Relaxed structures from a DFT study of Hf(NH)Br2 adsorbed on Hf/N-terminated HfN(100)

They can include metastable forms and reference structures, such as a clean host or a free molecule. Learned potentials proposed many of the starting structures, and made any amorphous part.

A slab (Br2HHf41N41), relaxed in rev-vdW-DF2 with the first 40 atoms held:
85
Lattice="10.1277 0 0 0 10.1277 0 0 0 25" pbc="T T F"
N 0.01 0 6
Hf 5.074 0 6
N 3.048 1.013 6
Hf 8.112 1.013 6
Hf 1.023 2.026 6
N 6.087 2.026 6
Hf 4.061 3.038 6
N 9.125 3.038 6
N 2.035 4.051 6
Hf 7.099 4.051 6
Hf 0.01 5.064 6
N 5.074 5.064 6
Hf 3.048 6.077 6
N 8.112 6.077 6
N 1.023 7.089 6
Hf 6.087 7.089 6
N 4.061 8.102 6
Hf 9.125 8.102 6
Hf 2.035 9.115 6
N 7.099 9.115 6
Hf 0.01 0 8.265
N 5.074 0 8.265
Hf 3.048 1.013 8.265
N 8.112 1.013 8.265
N 1.023 2.026 8.265
Hf 6.087 2.026 8.265
N 4.061 3.038 8.265
Hf 9.125 3.038 8.265
Hf 2.035 4.051 8.265
N 7.099 4.051 8.265
N 0.01 5.064 8.265
Hf 5.074 5.064 8.265
N 3.048 6.077 8.265
Hf 8.112 6.077 8.265
Hf 1.023 7.089 8.265
N 6.087 7.089 8.265
Hf 4.061 8.102 8.265
N 9.125 8.102 8.265
N 2.035 9.115 8.265
Hf 7.099 9.115 8.265
Hf 8.125 1.001 10.523
Hf 1.033 1.993 10.521
Hf 4.045 3.015 10.515
Hf 7.099 4.05 10.513
Hf 0.016 5.068 10.514
Hf 3.046 6.098 10.519
Hf 6.07 7.096 10.52
Hf 9.149 8.112 10.517
Hf 5.039 10.119 10.52
N 3.05 1.022 10.561
N 6.085 2.019 10.561
N 9.13 3.035 10.561
N 2.035 4.048 10.564
N 5.07 5.055 10.557
N 8.111 6.083 10.56
N 1.03 7.099 10.582
N 4.059 8.105 10.559
N 7.092 9.113 10.561
N 0.014 10.124 10.562
Hf 2.045 9.129 10.675
Hf 6.101 2.027 12.699
Hf 9.12 3.051 12.701
Hf 2.031 4.054 12.703
Hf 5.077 5.05 12.697
Hf 8.1 6.069 12.706
Hf 7.1 9.108 12.696
Hf 10.056 0.005 12.801
N 8.079 1.024 12.813
N 1.002 2.042 12.782
N 4.07 3.053 12.813
N 7.096 4.047 12.845
N 0.004 5.049 12.844
N 3.05 6.045 12.798
Hf 0.994 7.029 12.778
N 6.116 7.07 12.812
Hf 4.114 8.038 12.8
N 9.105 8.081 12.793
N 5.098 10.123 12.781
Hf 3.068 1.058 12.93
N 2.043 9.13 12.915
N 2.942 0.811 15.003
Hf 2.063 9.167 15.037
Br 4.144 7.708 15.667
Br 9.773 9.941 15.672
H 3.187 1.373 15.823

A slab (Br2HHf41N41, net moment 0.8 μB), relaxed in rev-vdW-DF2 with the first 40 atoms held:
85
Lattice="10.1277 0 0 0 10.1277 0 0 0 25" pbc="T T F"
N 0.01 0 6
Hf 5.074 0 6
N 3.048 1.013 6
Hf 8.112 1.013 6
Hf 1.023 2.026 6
N 6.087 2.026 6
Hf 4.061 3.038 6
N 9.125 3.038 6
N 2.035 4.051 6
Hf 7.099 4.051 6
Hf 0.01 5.064 6
N 5.074 5.064 6
Hf 3.048 6.077 6
N 8.112 6.077 6
N 1.023 7.089 6
Hf 6.087 7.089 6
N 4.061 8.102 6
Hf 9.125 8.102 6
Hf 2.035 9.115 6
N 7.099 9.115 6
Hf 0.01 0 8.265
N 5.074 0 8.265
Hf 3.048 1.013 8.265
N 8.112 1.013 8.265
N 1.023 2.026 8.265
Hf 6.087 2.026 8.265
N 4.061 3.038 8.265
Hf 9.125 3.038 8.265
Hf 2.035 4.051 8.265
N 7.099 4.051 8.265
N 0.01 5.064 8.265
Hf 5.074 5.064 8.265
N 3.048 6.077 8.265
Hf 8.112 6.077 8.265
Hf 1.023 7.089 8.265
N 6.087 7.089 8.265
Hf 4.061 8.102 8.265
N 9.125 8.102 8.265
N 2.035 9.115 8.265
Hf 7.099 9.115 8.265
Hf 5.066 0.008 10.52
Hf 8.146 1.021 10.523
Hf 4.027 3.034 10.517
Hf 7.117 4.036 10.518
Hf 0.027 5.031 10.522
Hf 3.033 6.057 10.52
Hf 6.085 7.092 10.509
Hf 9.139 8.119 10.525
Hf 2.03 9.142 10.519
N 0.017 0.006 10.564
N 3.044 1.018 10.572
N 6.085 2.025 10.566
N 9.127 3.037 10.554
N 2.037 4.054 10.573
N 5.078 5.059 10.559
N 8.119 6.078 10.562
N 1.024 7.088 10.562
N 4.055 8.099 10.559
N 7.103 9.12 10.561
Hf 1.02 2.036 10.667
Hf 6.093 2.024 12.704
Hf 5.092 5.066 12.696
Hf 8.111 6.089 12.699
Hf 1.022 7.1 12.702
Hf 4.069 8.086 12.701
Hf 7.09 9.114 12.705
Hf 3.118 0.967 12.8
N 8.1 0.997 12.796
N 4.095 3.041 12.764
Hf 9.051 3.062 12.811
N 7.065 4.069 12.795
N 0 5.088 12.781
N 3.064 6.098 12.837
N 6.09 7.089 12.839
N 9.112 8.07 12.811
N 2.054 9.094 12.788
N 5.092 10.119 12.848
Hf 10.119 10.059 12.818
N 1.019 2.041 12.905
Hf 2.076 4.119 12.933
Hf 1.083 2.095 14.991
N 2.061 3.801 15.06
Br 8.772 3.116 15.576
Br 0.081 9.78 15.627
H 2.446 4.47 15.729

A slab (Br2HHf41N41), relaxed in rev-vdW-DF2 with the first 40 atoms held:
85
Lattice="10.1277 0 0 0 10.1277 0 0 0 25" pbc="T T F"
N 0.01 0 6
Hf 5.074 0 6
N 3.048 1.013 6
Hf 8.112 1.013 6
Hf 1.023 2.026 6
N 6.087 2.026 6
Hf 4.061 3.038 6
N 9.125 3.038 6
N 2.035 4.051 6
Hf 7.099 4.051 6
Hf 0.01 5.064 6
N 5.074 5.064 6
Hf 3.048 6.077 6
N 8.112 6.077 6
N 1.023 7.089 6
Hf 6.087 7.089 6
N 4.061 8.102 6
Hf 9.125 8.102 6
Hf 2.035 9.115 6
N 7.099 9.115 6
Hf 0.01 0 8.265
N 5.074 0 8.265
Hf 3.048 1.013 8.265
N 8.112 1.013 8.265
N 1.023 2.026 8.265
Hf 6.087 2.026 8.265
N 4.061 3.038 8.265
Hf 9.125 3.038 8.265
Hf 2.035 4.051 8.265
N 7.099 4.051 8.265
N 0.01 5.064 8.265
Hf 5.074 5.064 8.265
N 3.048 6.077 8.265
Hf 8.112 6.077 8.265
Hf 1.023 7.089 8.265
N 6.087 7.089 8.265
Hf 4.061 8.102 8.265
N 9.125 8.102 8.265
N 2.035 9.115 8.265
Hf 7.099 9.115 8.265
Hf 8.11 1.014 10.514
Hf 1.028 2.042 10.519
Hf 4.052 3.073 10.52
Hf 7.076 4.066 10.514
Hf 0.031 5.066 10.519
Hf 6.054 7.08 10.52
Hf 9.128 8.097 10.513
Hf 2.045 9.091 10.516
Hf 5.063 10.116 10.522
N 0.016 0.001 10.56
N 3.046 1.02 10.561
N 6.079 2.027 10.56
N 9.116 3.042 10.556
N 2.038 4.053 10.56
N 5.083 5.062 10.561
N 8.108 6.077 10.564
N 1.031 7.083 10.583
N 4.057 8.1 10.563
N 7.095 9.11 10.56
Hf 3.062 6.067 10.675
Hf 0.001 0.012 12.706
Hf 3.041 1.014 12.696
Hf 6.088 2.01 12.698
Hf 9.11 3.035 12.697
Hf 8.114 6.082 12.703
Hf 7.111 9.12 12.701
N 5.084 0.033 12.813
N 8.107 1.017 12.847
N 1.003 1.997 12.812
N 4.056 3.014 12.781
Hf 1.971 4 12.801
N 7.113 4.042 12.812
N 10.104 5.062 12.797
Hf 0.962 7.119 12.778
N 6.102 7.111 12.781
N 9.109 8.109 12.845
Hf 4.064 8.183 12.802
N 2.013 9.136 12.792
Hf 5.118 5.043 12.928
N 3.062 6.069 12.915
N 4.87 5.168 15.002
Hf 3.1 6.049 15.037
Br 1.639 3.968 15.666
Br 3.873 8.468 15.671
H 5.429 4.912 15.82

A slab (Br2HHf41N41), relaxed in rev-vdW-DF2 with the first 40 atoms held:
85
Lattice="10.1277 0 0 0 10.1277 0 0 0 25" pbc="T T F"
N 0.01 0 6
Hf 5.074 0 6
N 3.048 1.013 6
Hf 8.112 1.013 6
Hf 1.023 2.026 6
N 6.087 2.026 6
Hf 4.061 3.038 6
N 9.125 3.038 6
N 2.035 4.051 6
Hf 7.099 4.051 6
Hf 0.01 5.064 6
N 5.074 5.064 6
Hf 3.048 6.077 6
N 8.112 6.077 6
N 1.023 7.089 6
Hf 6.087 7.089 6
N 4.061 8.102 6
Hf 9.125 8.102 6
Hf 2.035 9.115 6
N 7.099 9.115 6
Hf 0.01 0 8.265
N 5.074 0 8.265
Hf 3.048 1.013 8.265
N 8.112 1.013 8.265
N 1.023 2.026 8.265
Hf 6.087 2.026 8.265
N 4.061 3.038 8.265
Hf 9.125 3.038 8.265
Hf 2.035 4.051 8.265
N 7.099 4.051 8.265
N 0.01 5.064 8.265
Hf 5.074 5.064 8.265
N 3.048 6.077 8.265
Hf 8.112 6.077 8.265
Hf 1.023 7.089 8.265
N 6.087 7.089 8.265
Hf 4.061 8.102 8.265
N 9.125 8.102 8.265
N 2.035 9.115 8.265
Hf 7.099 9.115 8.265
Hf 8.115 1.011 10.507
Hf 1.033 2.035 10.518
Hf 4.05 3.067 10.518
Hf 7.082 4.064 10.521
Hf 0.041 5.078 10.514
Hf 6.054 7.078 10.524
Hf 9.145 8.088 10.524
Hf 2.039 9.079 10.524
Hf 5.06 10.109 10.518
N 3.049 1.009 10.565
N 6.083 2.019 10.558
N 9.123 3.047 10.564
N 2.039 4.06 10.578
N 5.066 5.067 10.563
N 8.11 6.077 10.562
N 1.018 7.087 10.576
N 4.057 8.102 10.554
N 7.102 9.111 10.56
N 0.015 10.125 10.562
Hf 3.044 6.085 10.667
Hf 0.006 0.02 12.704
Hf 3.05 1.008 12.705
Hf 6.085 2.017 12.699
Hf 9.108 3.032 12.704
Hf 8.1 6.069 12.7
Hf 7.11 9.116 12.701
N 5.089 0.033 12.796
N 8.108 1.01 12.836
N 1.012 2.006 12.849
N 4.067 3.009 12.784
Hf 2.006 3.966 12.812
N 7.13 4.034 12.807
Hf 5.127 5.016 12.819
N 10.107 5.039 12.759
N 6.104 7.092 12.795
N 9.1 8.11 12.84
Hf 4.109 8.165 12.809
N 2.024 9.134 12.782
N 3.044 6.097 12.907
Hf 0.947 7.117 12.937
Hf 2.943 6.057 14.991
N 1.142 6.843 15.061
Br 5.239 4.745 15.624
Br 4.299 8.351 15.562
H 0.422 7.133 15.727

A slab (Br2HHf41N41), relaxed in rev-vdW-DF2 with the first 40 atoms held:
85
Lattice="10.1277 0 0 0 10.1277 0 0 0 25" pbc="T T F"
N 0.01 0 6
Hf 5.074 0 6
N 3.048 1.013 6
Hf 8.112 1.013 6
Hf 1.023 2.026 6
N 6.087 2.026 6
Hf 4.061 3.038 6
N 9.125 3.038 6
N 2.035 4.051 6
Hf 7.099 4.051 6
Hf 0.01 5.064 6
N 5.074 5.064 6
Hf 3.048 6.077 6
N 8.112 6.077 6
N 1.023 7.089 6
Hf 6.087 7.089 6
N 4.061 8.102 6
Hf 9.125 8.102 6
Hf 2.035 9.115 6
N 7.099 9.115 6
Hf 0.01 0 8.265
N 5.074 0 8.265
Hf 3.048 1.013 8.265
N 8.112 1.013 8.265
N 1.023 2.026 8.265
Hf 6.087 2.026 8.265
N 4.061 3.038 8.265
Hf 9.125 3.038 8.265
Hf 2.035 4.051 8.265
N 7.099 4.051 8.265
N 0.01 5.064 8.265
Hf 5.074 5.064 8.265
N 3.048 6.077 8.265
Hf 8.112 6.077 8.265
Hf 1.023 7.089 8.265
N 6.087 7.089 8.265
Hf 4.061 8.102 8.265
N 9.125 8.102 8.265
N 2.035 9.115 8.265
Hf 7.099 9.115 8.265
Hf 8.121 0.989 10.516
Hf 1.012 2.013 10.522
Hf 4.059 3.039 10.514
Hf 7.105 4.067 10.519
Hf 0.001 5.098 10.519
Hf 3.025 6.092 10.514
Hf 6.108 7.092 10.518
Hf 2.003 9.105 10.52
Hf 5.077 10.122 10.513
N 3.044 1.007 10.56
N 6.093 2.027 10.56
N 9.122 3.046 10.561
N 2.028 4.053 10.56
N 5.065 5.068 10.556
N 8.114 6.079 10.56
N 1.032 7.088 10.56
N 4.057 8.103 10.564
N 7.108 9.108 10.584
N 0.006 10.125 10.563
Hf 9.139 8.093 10.675
Hf 3.06 1.018 12.701
Hf 6.077 2.038 12.706
Hf 9.118 3.039 12.696
Hf 2.037 4.036 12.698
Hf 5.059 5.061 12.697
Hf 4.063 8.107 12.703
N 5.058 0.007 12.844
Hf 0.013 0.081 12.802
N 8.089 1.034 12.791
N 1.033 2.058 12.812
N 4.056 3.042 12.847
N 7.08 4.023 12.812
N 0.005 5.039 12.78
Hf 8.047 6.026 12.801
N 3.062 6.068 12.812
N 6.053 7.088 12.796
N 2.051 9.136 12.781
Hf 7.039 9.145 12.779
Hf 1.067 7.068 12.928
N 9.139 8.095 12.916
N 0.819 7.193 15.002
Hf 9.177 8.074 15.037
Br 9.948 0.366 15.671
Br 7.713 5.995 15.666
H 1.379 6.936 15.819
